Relaxed structures from a DFT study of B on C's site at the Si core of the basal 90° Shockley partial in SiC (P63mc)

They can include metastable forms and reference structures, such as a clean host or a free molecule. Learned potentials proposed many of the starting structures, and made any amorphous part.

The defect in the dipole's cell (BC447Si448, charge +1), relaxed in r2SCAN:
896
Lattice="19.5304 -20.1947 -1.4829 17.7455 20.1947 1.5496 0 0 12.3107" pbc="T T T"
C 7.012 -2.979 -0.084
Si 5.334 -2.253 -0.103
C 19.103 -17.969 -0.029
Si 20.904 -17.345 -0.031
C 20.983 -15.452 -0.008
C 15.69 -15.421 -0.006
Si 17.467 -14.797 -0.003
Si 22.778 -14.828 -0.003
C 17.499 -12.906 0.016
C 22.814 -12.923 0.023
Si 15.738 -12.272 0.018
Si 21.043 -12.286 0.022
Si 26.389 -12.318 0.045
C 10.429 -10.413 0.025
C 15.736 -10.395 0.034
C 21.052 -10.391 0.04
Si 13.964 -9.775 0.035
Si 19.273 -9.759 0.041
Si 24.62 -9.752 0.047
C 8.648 -7.95 0.005
Si 10.42 -7.354 0.038
C 31.813 -5.317 0.029
Si 6.935 -4.851 -0.033
Si 28.193 -4.609 0.04
C 33.739 -2.809 0.004
Si 31.971 -2.162 -0.01
C 26.399 -10.401 0.051
C 13.941 -7.899 0.051
C 19.25 -7.863 0.059
C 24.615 -7.834 0.06
C 29.976 -7.837 0.054
Si 15.696 -7.257 0.06
Si 21.022 -7.232 0.063
Si 26.401 -7.187 0.06
C 10.412 -5.506 0.061
C 15.644 -5.374 0.083
C 20.967 -5.339 0.082
C 26.387 -5.262 0.073
Si 12.139 -4.817 0.083
Si 17.391 -4.728 0.087
Si 22.737 -4.698 0.086
C 12.084 -2.933 0.13
C 17.277 -2.835 0.109
C 22.616 -2.799 0.116
C 28.194 -2.645 0.051
Si 15.48 -2.219 0.12
Si 20.791 -2.192 0.111
Si 26.294 -2.129 0.105
C 15.257 -0.334 0.148
C 20.584 -0.304 0.128
Si 18.77 0.324 0.122
Si 10.32 -2.407 0.156
C 26.113 -0.214 0.232
Si 13.428 0.279 0.195
Si 24.049 0.411 0.151
C 9.897 -0.574 0.452
C 8.309 -0.558 1.101
C 4.437 -2.875 1.448
Si 7.89 -2.391 1.441
C 2.93 -0.318 1.415
C 29.666 -0.215 1.4
Si 4.76 0.293 1.367
C 4.938 2.183 1.431
Si 6.779 2.767 1.438
Si 18.252 -17.33 1.515
C 23.657 -15.472 1.532
C 18.329 -15.44 1.532
Si 14.839 -14.769 1.538
Si 20.113 -14.811 1.535
Si 7.766 -7.347 1.538
C 7.779 -5.493 1.521
C 31.011 -2.768 1.546
Si 2.714 -2.214 1.453
Si 34.674 -2.189 1.534
Si 29.22 -2.097 1.535
C 34.877 -0.291 1.499
Si 36.687 0.334 1.507
Si 31.467 0.391 1.482
C 31.591 2.28 1.52
Si 33.373 2.89 1.527
C 6.82 4.674 1.494
Si 10.431 10.431 1.544
C 15.8 12.31 1.53
C 21.1 12.284 1.534
Si 17.584 12.932 1.528
Si 22.871 12.889 1.535
Si 12.241 12.969 1.529
C 17.645 14.825 1.507
C 22.909 14.765 1.511
Si 14.099 15.483 1.507
Si 19.435 15.452 1.502
C 19.554 17.35 1.471
Si 17.811 17.995 1.474
C 14.858 -12.89 1.554
C 20.151 -12.913 1.556
C 25.488 -12.948 1.577
Si 13.094 -12.264 1.557
Si 18.385 -12.28 1.558
Si 23.713 -12.297 1.567
C 13.088 -10.402 1.57
C 18.388 -10.393 1.576
C 23.725 -10.391 1.582
Si 11.313 -9.802 1.567
Si 16.614 -9.762 1.577
Si 21.943 -9.755 1.582
Si 27.292 -9.753 1.593
C 11.302 -7.943 1.577
C 16.588 -7.874 1.596
C 21.929 -7.85 1.599
C 27.297 -7.823 1.599
Si 13.054 -7.295 1.592
Si 18.352 -7.242 1.601
Si 23.709 -7.212 1.602
Si 29.084 -7.185 1.592
C 13.019 -5.423 1.618
C 18.294 -5.355 1.621
C 23.67 -5.308 1.619
C 29.1 -5.252 1.584
Si 9.542 -4.916 1.602
Si 14.751 -4.751 1.626
Si 20.053 -4.716 1.625
Si 25.453 -4.65 1.618
Si 30.931 -4.675 1.57
C 19.933 -2.821 1.646
C 25.373 -2.735 1.643
Si 18.124 -2.203 1.648
Si 23.507 -2.171 1.645
C 10.511 2.084 1.647
C 15.941 2.202 1.645
C 21.259 2.231 1.633
C 26.439 2.394 1.644
Si 12.304 2.768 1.645
Si 17.701 2.839 1.633
Si 22.989 2.886 1.642
Si 28.164 3.043 1.571
C 12.238 4.671 1.602
C 17.616 4.726 1.606
C 22.926 4.763 1.603
C 28.18 4.878 1.553
Si 8.627 5.285 1.56
Si 14.021 5.331 1.6
Si 19.378 5.368 1.602
Si 24.665 5.435 1.594
Si 29.95 5.463 1.555
C 8.636 7.216 1.554
C 13.993 7.238 1.577
C 19.34 7.259 1.58
C 24.646 7.301 1.575
C 29.954 7.325 1.565
Si 12.205 7.861 1.568
Si 17.558 7.881 1.576
Si 22.869 7.898 1.576
Si 28.18 7.928 1.566
C 12.208 9.774 1.55
C 17.551 9.771 1.556
C 22.858 9.767 1.561
Si 15.776 10.407 1.55
Si 21.088 10.399 1.555
Si 26.397 10.384 1.566
C 9.558 -3.086 1.666
C 14.651 -2.859 1.657
Si 12.867 -2.26 1.679
C 17.924 -0.317 1.661
C 23.286 -0.279 1.68
Si 16.107 0.309 1.677
Si 21.436 0.343 1.656
C 12.578 -0.378 1.761
Si 10.705 0.186 1.891
Si 26.684 0.564 1.904
Si 7.492 0.207 2.748
C 5.619 -0.36 2.877
Si 28.859 0.564 2.88
Si 20.904 -17.345 3.047
Si 6.935 -4.851 3.045
C 7.011 -2.978 2.993
Si 5.333 -2.253 2.975
C 32.26 -0.269 3.015
Si 2.074 0.321 2.963
Si 34.055 0.349 3.043
C 7.685 2.104 2.968
C 2.241 2.213 2.985
Si 4.057 2.826 2.978
Si 5.931 5.331 3.034
C 14.978 14.84 3.048
C 20.29 14.808 3.045
Si 22.07 15.423 3.041
Si 16.78 15.464 3.043
C 16.898 17.363 3.02
C 19.105 -17.969 3.05
C 20.984 -15.451 3.07
C 15.691 -15.422 3.071
Si 17.467 -14.798 3.075
Si 22.778 -14.827 3.075
C 17.5 -12.906 3.093
C 22.814 -12.922 3.1
Si 15.739 -12.271 3.096
Si 21.043 -12.286 3.099
Si 26.389 -12.317 3.123
C 10.429 -10.412 3.103
C 15.736 -10.394 3.112
C 21.052 -10.391 3.117
C 26.399 -10.399 3.128
Si 13.964 -9.775 3.113
Si 19.273 -9.759 3.118
Si 24.62 -9.75 3.125
C 8.648 -7.95 3.083
C 13.941 -7.898 3.129
C 19.251 -7.862 3.136
C 24.616 -7.831 3.138
C 29.976 -7.834 3.131
Si 10.42 -7.354 3.116
Si 15.696 -7.257 3.137
Si 21.024 -7.231 3.14
Si 26.401 -7.183 3.14
C 10.412 -5.507 3.139
C 31.818 -5.322 3.11
Si 28.186 -4.59 3.118
C 33.744 -2.815 3.079
C 28.181 -2.604 3.088
Si 31.979 -2.164 3.073
C 34.21 2.241 3.061
C 29.022 2.408 3.067
Si 9.545 2.691 3.138
Si 30.78 2.957 3.071
C 9.528 4.624 3.117
C 14.937 4.709 3.145
C 20.278 4.738 3.143
C 25.547 4.836 3.134
C 30.816 4.824 3.083
Si 11.321 5.295 3.131
Si 16.709 5.354 3.14
Si 22.029 5.386 3.14
Si 27.299 5.479 3.101
C 11.311 7.217 3.109
C 16.672 7.252 3.118
C 21.998 7.269 3.118
C 27.295 7.333 3.104
Si 9.531 7.861 3.094
Si 14.885 7.872 3.113
Si 20.219 7.886 3.115
Si 25.519 7.919 3.112
C 9.537 9.783 3.083
C 14.883 9.771 3.093
C 20.208 9.768 3.097
C 25.511 9.776 3.105
Si 13.105 10.413 3.086
Si 18.438 10.405 3.091
Si 23.737 10.39 3.098
C 13.128 12.326 3.07
C 18.458 12.3 3.07
C 23.739 12.261 3.079
Si 14.921 12.942 3.067
Si 20.234 12.92 3.068
C 15.644 -5.374 3.16
C 20.97 -5.337 3.158
C 26.386 -5.256 3.152
Si 12.139 -4.817 3.161
Si 17.391 -4.728 3.164
Si 22.741 -4.695 3.163
C 12.084 -2.933 3.208
C 17.276 -2.835 3.185
C 22.631 -2.795 3.181
Si 10.32 -2.407 3.233
Si 15.48 -2.219 3.197
Si 20.798 -2.191 3.181
Si 26.238 -2.087 3.199
C 15.256 -0.334 3.224
C 20.599 -0.303 3.192
Si 18.777 0.324 3.192
C 13.247 2.17 3.196
C 18.61 2.215 3.174
C 23.871 2.261 3.18
Si 15.019 2.818 3.179
Si 20.358 2.853 3.17
Si 25.567 2.98 3.179
Si 13.428 0.279 3.272
Si 24.067 0.372 3.258
C 25.858 -0.223 3.352
C 9.897 -0.574 3.529
C 8.31 -0.558 4.178
C 29.639 -0.196 4.417
Si 4.759 0.293 4.445
C 4.437 -2.875 4.527
Si 7.89 -2.39 4.519
Si 2.713 -2.214 4.531
C 2.928 -0.318 4.494
Si 31.427 0.385 4.534
C 4.938 2.183 4.509
Si 6.779 2.767 4.516
C 19.556 17.349 4.549
C 18.006 19.892 4.528
Si 18.249 -17.331 4.592
C 23.657 -15.473 4.61
C 18.329 -15.44 4.61
Si 14.837 -14.771 4.612
Si 20.113 -14.811 4.612
C 14.857 -12.891 4.631
C 20.151 -12.913 4.634
Si 13.094 -12.266 4.633
Si 18.385 -12.281 4.635
Si 23.713 -12.296 4.645
C 13.088 -10.403 4.648
Si 11.313 -9.803 4.645
Si 7.766 -7.348 4.616
C 7.78 -5.493 4.599
Si 30.928 -4.668 4.646
C 31.005 -2.762 4.616
Si 34.678 -2.19 4.612
Si 29.212 -2.063 4.59
C 34.887 -0.292 4.584
Si 36.689 0.333 4.588
C 31.594 2.276 4.593
Si 33.369 2.886 4.603
Si 28.167 3.035 4.62
C 6.82 4.674 4.572
C 28.179 4.878 4.625
Si 8.627 5.285 4.638
Si 29.95 5.461 4.626
C 8.636 7.216 4.632
C 29.954 7.325 4.641
Si 12.204 7.861 4.646
Si 28.181 7.929 4.645
C 12.208 9.774 4.628
C 17.552 9.771 4.634
C 22.856 9.769 4.639
Si 10.431 10.431 4.622
Si 15.776 10.406 4.628
Si 21.088 10.4 4.633
Si 26.397 10.385 4.643
C 15.801 12.309 4.609
C 21.1 12.285 4.612
Si 17.585 12.931 4.606
Si 22.871 12.89 4.613
Si 12.244 12.967 4.608
C 17.646 14.824 4.585
C 22.908 14.765 4.589
Si 14.104 15.479 4.586
Si 19.436 15.452 4.58
Si 17.815 17.994 4.552
C 25.488 -12.948 4.654
C 18.388 -10.393 4.653
C 23.725 -10.391 4.66
Si 16.614 -9.762 4.655
Si 21.943 -9.756 4.66
Si 27.292 -9.751 4.671
C 11.302 -7.943 4.655
C 16.588 -7.874 4.673
C 21.928 -7.851 4.676
C 27.297 -7.821 4.676
Si 13.054 -7.295 4.67
Si 18.352 -7.242 4.678
Si 23.708 -7.212 4.681
Si 29.083 -7.179 4.668
C 13.019 -5.423 4.696
C 18.294 -5.354 4.698
C 23.666 -5.31 4.697
C 29.097 -5.243 4.655
Si 9.542 -4.916 4.679
Si 14.752 -4.751 4.704
Si 20.053 -4.715 4.7
Si 25.448 -4.65 4.703
C 9.558 -3.086 4.744
C 14.652 -2.859 4.735
C 19.934 -2.82 4.716
C 25.353 -2.747 4.729
Si 18.125 -2.202 4.722
Si 23.49 -2.163 4.73
C 17.926 -0.316 4.732
Si 21.422 0.339 4.742
C 10.511 2.084 4.725
C 15.94 2.202 4.722
C 21.25 2.23 4.713
C 26.434 2.391 4.71
Si 12.305 2.768 4.723
Si 17.701 2.838 4.71
Si 22.983 2.881 4.713
C 12.238 4.671 4.68
C 17.616 4.726 4.683
C 22.922 4.763 4.681
Si 14.021 5.331 4.678
Si 19.378 5.367 4.678
Si 24.66 5.439 4.671
C 13.993 7.238 4.654
C 19.341 7.259 4.657
C 24.643 7.305 4.654
Si 17.558 7.881 4.653
Si 22.868 7.9 4.654
Si 12.867 -2.26 4.757
C 12.579 -0.377 4.838
C 23.225 -0.279 4.77
Si 16.108 0.309 4.751
Si 26.632 0.544 4.947
Si 10.706 0.186 4.968
Si 7.493 0.207 5.826
Si 28.841 0.557 5.903
C 5.619 -0.36 5.955
Si 2.072 0.321 6.044
C 7.686 2.104 6.045
C 19.099 -17.97 6.13
Si 20.902 -17.346 6.125
C 20.982 -15.452 6.148
C 15.69 -15.421 6.148
Si 6.935 -4.851 6.123
C 7.011 -2.978 6.071
C 28.177 -2.603 6.129
Si 5.333 -2.253 6.053
Si 31.979 -2.159 6.144
C 32.245 -0.264 6.081
Si 34.039 0.35 6.115
C 2.24 2.213 6.064
C 34.208 2.24 6.138
C 29.01 2.404 6.128
Si 4.056 2.825 6.056
Si 30.771 2.951 6.134
Si 5.931 5.331 6.112
C 13.13 12.324 6.149
C 18.458 12.3 6.149
Si 14.921 12.941 6.145
Si 20.234 12.92 6.147
C 14.979 14.838 6.127
C 20.289 14.808 6.124
Si 22.07 15.423 6.12
Si 16.781 15.463 6.121
C 16.901 17.362 6.096
Si 17.465 -14.798 6.151
Si 22.777 -14.828 6.153
C 17.499 -12.906 6.171
C 22.814 -12.923 6.177
Si 15.738 -12.272 6.173
Si 21.042 -12.287 6.177
Si 26.389 -12.318 6.2
C 10.428 -10.414 6.181
C 15.736 -10.395 6.19
C 21.051 -10.392 6.194
C 26.398 -10.4 6.205
Si 13.964 -9.776 6.19
Si 19.273 -9.76 6.196
Si 24.62 -9.751 6.203
C 8.648 -7.95 6.161
C 13.941 -7.899 6.207
C 19.249 -7.864 6.214
C 24.615 -7.833 6.216
C 29.976 -7.838 6.204
Si 10.42 -7.354 6.193
Si 15.696 -7.257 6.215
Si 21.021 -7.233 6.218
Si 26.401 -7.181 6.22
C 10.412 -5.507 6.217
C 15.645 -5.374 6.238
C 20.965 -5.34 6.235
C 26.384 -5.257 6.231
C 31.815 -5.321 6.185
Si 12.139 -4.817 6.239
Si 17.392 -4.727 6.241
Si 22.733 -4.698 6.241
Si 28.186 -4.581 6.196
C 33.745 -2.813 6.151
Si 9.546 2.691 6.216
Si 20.352 2.854 6.245
Si 25.564 2.978 6.238
C 9.529 4.624 6.195
C 14.937 4.709 6.223
C 20.276 4.739 6.221
C 25.545 4.836 6.209
C 30.814 4.821 6.157
Si 11.321 5.295 6.209
Si 16.709 5.354 6.218
Si 22.027 5.388 6.215
Si 27.299 5.475 6.173
C 11.311 7.218 6.187
C 16.673 7.251 6.195
C 21.996 7.271 6.196
C 27.295 7.331 6.181
Si 9.53 7.861 6.171
Si 14.885 7.872 6.19
Si 20.218 7.887 6.193
Si 25.519 7.919 6.19
C 9.537 9.783 6.16
C 14.884 9.771 6.17
C 20.208 9.769 6.175
C 25.511 9.776 6.183
Si 13.106 10.413 6.165
Si 18.437 10.405 6.169
Si 23.737 10.39 6.175
C 23.739 12.261 6.157
C 12.084 -2.933 6.286
C 17.279 -2.834 6.262
C 22.608 -2.801 6.257
Si 10.32 -2.407 6.311
Si 15.482 -2.218 6.275
Si 20.787 -2.19 6.258
Si 26.229 -2.093 6.279
C 15.259 -0.333 6.301
C 20.571 -0.304 6.272
Si 13.429 0.279 6.35
Si 18.766 0.323 6.271
Si 24.039 0.369 6.324
C 13.247 2.17 6.274
C 18.605 2.216 6.252
C 23.865 2.262 6.256
Si 15.02 2.818 6.257
C 25.832 -0.227 6.426
C 9.898 -0.574 6.607
C 8.31 -0.558 7.256
C 29.629 -0.174 7.466
Si 4.76 0.293 7.523
C 4.437 -2.875 7.604
Si 7.89 -2.391 7.597
Si 2.714 -2.214 7.609
Si 29.219 -2.047 7.644
C 2.93 -0.318 7.572
Si 31.404 0.397 7.59
C 4.938 2.183 7.587
Si 6.779 2.767 7.594
C 6.82 4.674 7.649
C 19.554 17.35 7.628
Si 17.811 17.995 7.632
C 18.002 19.892 7.612
Si 18.244 -17.331 7.67
C 23.656 -15.473 7.687
C 18.326 -15.441 7.688
Si 14.834 -14.772 7.688
Si 20.111 -14.812 7.69
C 14.856 -12.893 7.708
C 20.15 -12.914 7.712
C 25.488 -12.948 7.731
Si 13.092 -12.268 7.71
Si 18.384 -12.281 7.713
Si 23.713 -12.298 7.722
C 13.087 -10.405 7.726
C 18.388 -10.393 7.731
C 23.723 -10.394 7.736
Si 11.314 -9.803 7.722
Si 16.614 -9.763 7.733
Si 21.942 -9.757 7.737
Si 27.291 -9.752 7.748
C 11.302 -7.944 7.733
Si 7.767 -7.348 7.693
Si 13.054 -7.295 7.748
Si 29.082 -7.181 7.74
C 7.78 -5.494 7.676
C 29.097 -5.264 7.723
Si 30.918 -4.663 7.719
C 31.017 -2.759 7.676
Si 34.665 -2.189 7.69
C 34.861 -0.29 7.668
Si 36.677 0.334 7.669
C 31.59 2.281 7.665
Si 33.364 2.888 7.675
Si 28.166 3.027 7.68
C 28.179 4.87 7.701
Si 8.627 5.285 7.716
Si 24.66 5.438 7.744
Si 29.949 5.457 7.698
C 8.636 7.216 7.71
C 13.994 7.238 7.732
C 19.341 7.259 7.735
C 24.644 7.303 7.733
C 29.954 7.322 7.718
Si 12.205 7.861 7.724
Si 17.558 7.881 7.731
Si 22.868 7.899 7.732
Si 28.181 7.926 7.721
C 12.209 9.774 7.706
C 17.551 9.771 7.712
C 22.857 9.768 7.717
Si 10.431 10.431 7.697
Si 15.776 10.407 7.707
Si 21.088 10.399 7.71
Si 26.397 10.384 7.721
C 15.801 12.31 7.688
C 21.1 12.285 7.69
Si 17.584 12.932 7.685
Si 22.871 12.889 7.69
Si 12.242 12.969 7.684
C 17.645 14.825 7.665
C 22.909 14.765 7.667
Si 14.1 15.481 7.661
Si 19.435 15.452 7.658
C 16.587 -7.874 7.751
C 21.924 -7.854 7.753
C 27.295 -7.827 7.753
Si 18.352 -7.242 7.756
Si 23.703 -7.216 7.759
C 13.019 -5.423 7.774
C 18.294 -5.354 7.776
C 23.657 -5.316 7.774
Si 9.542 -4.916 7.757
Si 14.752 -4.751 7.782
Si 20.053 -4.715 7.78
Si 25.438 -4.656 7.781
C 9.558 -3.087 7.821
C 14.653 -2.858 7.812
C 19.934 -2.82 7.8
C 25.307 -2.754 7.793
Si 12.868 -2.259 7.834
Si 18.125 -2.202 7.803
Si 23.471 -2.17 7.798
C 17.923 -0.315 7.816
C 23.19 -0.282 7.837
Si 16.107 0.309 7.832
Si 21.399 0.34 7.813
C 10.511 2.084 7.802
C 15.94 2.202 7.801
C 21.244 2.232 7.789
C 26.428 2.392 7.774
Si 12.305 2.768 7.8
Si 17.7 2.838 7.788
Si 22.974 2.888 7.78
C 12.238 4.671 7.757
C 17.616 4.726 7.762
C 22.919 4.767 7.757
Si 14.021 5.33 7.756
Si 19.377 5.368 7.756
C 12.58 -0.377 7.916
Si 10.706 0.186 8.046
Si 26.599 0.542 7.987
Si 7.493 0.207 8.903
Si 28.787 0.534 8.944
C 5.62 -0.36 9.032
C 7.012 -2.979 9.149
Si 5.334 -2.253 9.13
Si 2.073 0.321 9.119
C 7.686 2.104 9.123
C 2.239 2.212 9.141
Si 4.056 2.825 9.134
C 19.1 -17.97 9.205
Si 20.902 -17.345 9.202
C 20.983 -15.452 9.225
C 15.686 -15.42 9.227
Si 17.465 -14.798 9.229
Si 22.777 -14.828 9.23
C 17.498 -12.907 9.249
Si 15.737 -12.273 9.25
C 8.648 -7.95 9.238
Si 6.935 -4.851 9.2
C 33.725 -2.804 9.235
B 28.132 -2.574 9.22
Si 31.946 -2.162 9.222
C 32.175 -0.258 9.174
Si 34.017 0.354 9.202
C 34.196 2.242 9.217
C 29.007 2.381 9.198
Si 30.765 2.949 9.2
C 30.81 4.817 9.234
Si 5.931 5.33 9.189
Si 27.303 5.467 9.249
Si 9.531 7.862 9.249
C 9.537 9.783 9.237
C 14.883 9.772 9.248
Si 13.105 10.415 9.243
Si 18.437 10.405 9.247
C 13.127 12.328 9.227
C 18.458 12.3 9.227
C 23.74 12.26 9.234
Si 14.919 12.944 9.223
Si 20.234 12.92 9.224
C 14.974 14.843 9.206
C 20.289 14.808 9.202
Si 22.07 15.423 9.197
Si 16.777 15.465 9.199
C 16.892 17.365 9.176
C 22.814 -12.923 9.255
Si 21.043 -12.287 9.254
Si 26.389 -12.318 9.278
C 10.429 -10.415 9.258
C 15.735 -10.396 9.268
C 21.051 -10.392 9.272
C 26.398 -10.402 9.283
Si 13.964 -9.776 9.268
Si 19.273 -9.76 9.274
Si 24.616 -9.755 9.28
C 13.941 -7.899 9.285
C 19.249 -7.863 9.292
C 24.608 -7.844 9.293
C 29.974 -7.834 9.283
Si 10.42 -7.354 9.271
Si 15.696 -7.257 9.293
Si 21.021 -7.233 9.296
Si 26.391 -7.192 9.295
C 10.412 -5.507 9.294
C 15.644 -5.374 9.316
C 20.966 -5.339 9.315
C 26.364 -5.289 9.307
C 31.808 -5.313 9.265
Si 12.139 -4.817 9.316
Si 17.392 -4.727 9.319
Si 22.736 -4.698 9.32
Si 28.168 -4.596 9.264
C 17.278 -2.834 9.341
C 22.619 -2.797 9.348
Si 20.791 -2.19 9.343
Si 26.186 -2.097 9.338
C 18.606 2.216 9.332
C 23.855 2.275 9.328
Si 9.546 2.691 9.293
Si 15.02 2.818 9.335
Si 20.353 2.855 9.325
Si 25.559 2.982 9.29
C 9.529 4.624 9.273
C 14.937 4.709 9.301
C 20.277 4.739 9.301
C 25.546 4.832 9.288
Si 11.321 5.295 9.287
Si 16.709 5.354 9.296
Si 22.027 5.389 9.293
C 11.311 7.217 9.264
C 16.672 7.252 9.273
C 21.996 7.271 9.274
C 27.297 7.324 9.261
Si 14.884 7.872 9.268
Si 20.218 7.887 9.271
Si 25.52 7.916 9.268
C 20.208 9.769 9.252
C 25.512 9.773 9.261
Si 23.738 10.389 9.253
C 12.084 -2.933 9.363
Si 10.321 -2.407 9.388
Si 15.481 -2.218 9.353
C 15.258 -0.333 9.381
C 20.579 -0.302 9.361
C 25.747 -0.219 9.448
Si 13.428 0.279 9.428
Si 18.767 0.324 9.355
Si 23.975 0.389 9.374
C 13.247 2.17 9.352
C 9.898 -0.574 9.684
C 8.31 -0.558 10.333
C 2.93 -0.318 10.648
C 29.416 -0.167 10.632
Si 4.76 0.292 10.6
Si 18.249 -17.33 10.746
C 4.437 -2.875 10.681
Si 7.891 -2.391 10.674
Si 2.714 -2.214 10.686
C 34.87 -0.29 10.734
Si 36.682 0.334 10.74
Si 31.401 0.426 10.704
C 4.938 2.183 10.664
Si 6.779 2.767 10.671
Si 28.182 3.005 10.748
C 6.82 4.674 10.727
C 17.644 14.826 10.741
C 22.909 14.764 10.745
Si 14.093 15.486 10.74
Si 19.435 15.452 10.735
C 19.553 17.35 10.705
Si 17.81 17.995 10.708
C 18.003 19.892 10.685
C 23.657 -15.473 10.765
C 18.327 -15.44 10.765
Si 14.837 -14.771 10.77
Si 20.113 -14.811 10.768
C 14.855 -12.893 10.787
C 20.151 -12.913 10.789
C 25.488 -12.948 10.809
Si 13.092 -12.267 10.788
Si 18.385 -12.281 10.791
Si 23.713 -12.298 10.8
C 13.087 -10.405 10.802
C 18.388 -10.393 10.809
C 23.724 -10.394 10.816
Si 11.313 -9.803 10.8
Si 16.614 -9.763 10.81
Si 21.942 -9.757 10.815
Si 27.291 -9.754 10.825
C 11.302 -7.943 10.81
C 16.588 -7.874 10.829
C 21.926 -7.853 10.832
C 27.295 -7.829 10.831
Si 7.767 -7.348 10.771
Si 13.054 -7.295 10.825
Si 18.352 -7.243 10.834
Si 23.706 -7.216 10.834
Si 29.082 -7.184 10.823
C 7.78 -5.494 10.754
C 29.095 -5.267 10.816
Si 9.542 -4.916 10.834
Si 30.912 -4.662 10.8
C 30.998 -2.743 10.787
Si 34.666 -2.188 10.765
Si 29.177 -2.089 10.776
C 31.572 2.294 10.751
C 26.441 2.369 10.846
Si 33.365 2.893 10.757
C 12.238 4.671 10.835
C 17.616 4.726 10.84
C 22.922 4.768 10.838
C 28.178 4.848 10.783
Si 8.627 5.285 10.793
Si 14.021 5.331 10.834
Si 19.377 5.368 10.835
Si 24.663 5.436 10.825
Si 29.948 5.452 10.776
C 8.636 7.216 10.787
C 13.993 7.238 10.81
C 19.34 7.259 10.813
C 24.645 7.301 10.81
C 29.952 7.317 10.797
Si 12.204 7.862 10.801
Si 17.558 7.881 10.809
Si 22.868 7.898 10.81
Si 28.181 7.926 10.798
C 12.208 9.774 10.783
C 17.551 9.771 10.789
C 22.857 9.767 10.794
Si 10.43 10.433 10.775
Si 15.776 10.408 10.784
Si 21.088 10.399 10.788
Si 26.398 10.384 10.799
C 15.8 12.31 10.765
C 21.1 12.284 10.767
Si 17.584 12.932 10.762
Si 22.871 12.889 10.768
Si 12.238 12.973 10.763
C 13.019 -5.423 10.851
C 18.294 -5.355 10.854
C 23.662 -5.313 10.854
Si 14.752 -4.751 10.859
Si 20.053 -4.716 10.858
Si 25.445 -4.656 10.851
C 9.558 -3.087 10.899
C 14.652 -2.859 10.89
C 19.934 -2.82 10.88
C 25.333 -2.743 10.903
Si 12.867 -2.259 10.912
Si 18.124 -2.202 10.882
Si 23.486 -2.171 10.896
C 17.923 -0.316 10.896
C 23.23 -0.275 10.936
Si 16.106 0.309 10.911
Si 21.41 0.343 10.906
Si 26.393 0.565 10.933
C 10.511 2.084 10.88
C 15.94 2.202 10.879
C 21.252 2.233 10.871
Si 12.305 2.768 10.878
Si 17.7 2.839 10.867
Si 22.979 2.895 10.86
C 12.579 -0.377 10.994
Si 10.706 0.186 11.124
Si 7.493 0.207 11.981
C 5.62 -0.36 12.11
C 32.221 -0.259 12.235
Si 2.074 0.321 12.195
Si 29.07 0.592 12.22
C 7.686 2.104 12.201
C 2.24 2.212 12.218
Si 4.057 2.825 12.211
Si 34.041 0.353 12.267
C 34.202 2.242 12.292
C 28.985 2.391 12.313
Si 30.784 2.963 12.305
C 30.805 4.82 12.319
Si 5.931 5.33 12.267
Si 27.306 5.471 12.33
C 11.311 7.217 12.342
C 27.297 7.326 12.335
Si 9.531 7.862 12.327
Si 14.884 7.872 12.346
Si 20.218 7.887 12.349
Si 25.521 7.917 12.345
C 9.537 9.783 12.315
C 14.883 9.772 12.326
C 20.208 9.769 12.33
C 25.512 9.774 12.338
Si 13.104 10.414 12.319
Si 18.437 10.405 12.324
Si 23.738 10.389 12.331
C 13.127 12.328 12.303
C 18.458 12.3 12.304
C 23.74 12.26 12.312
Si 14.919 12.944 12.3
Si 20.234 12.92 12.302
C 14.974 14.844 12.281
C 20.289 14.808 12.279
Si 22.07 15.423 12.274
Si 16.777 15.465 12.276
C 16.892 17.365 12.252
C 13.247 2.17 12.43
C 18.609 2.216 12.41
C 23.88 2.276 12.406
Si 9.545 2.691 12.371
Si 15.02 2.818 12.413
Si 20.356 2.856 12.404
Si 25.583 2.977 12.417
C 9.529 4.624 12.35
C 14.937 4.709 12.378
C 20.278 4.739 12.378
C 25.555 4.827 12.362
Si 11.321 5.295 12.364
Si 16.709 5.354 12.374
Si 22.028 5.388 12.374
C 16.672 7.252 12.351
C 21.997 7.27 12.352
C 18.004 19.892 13.76
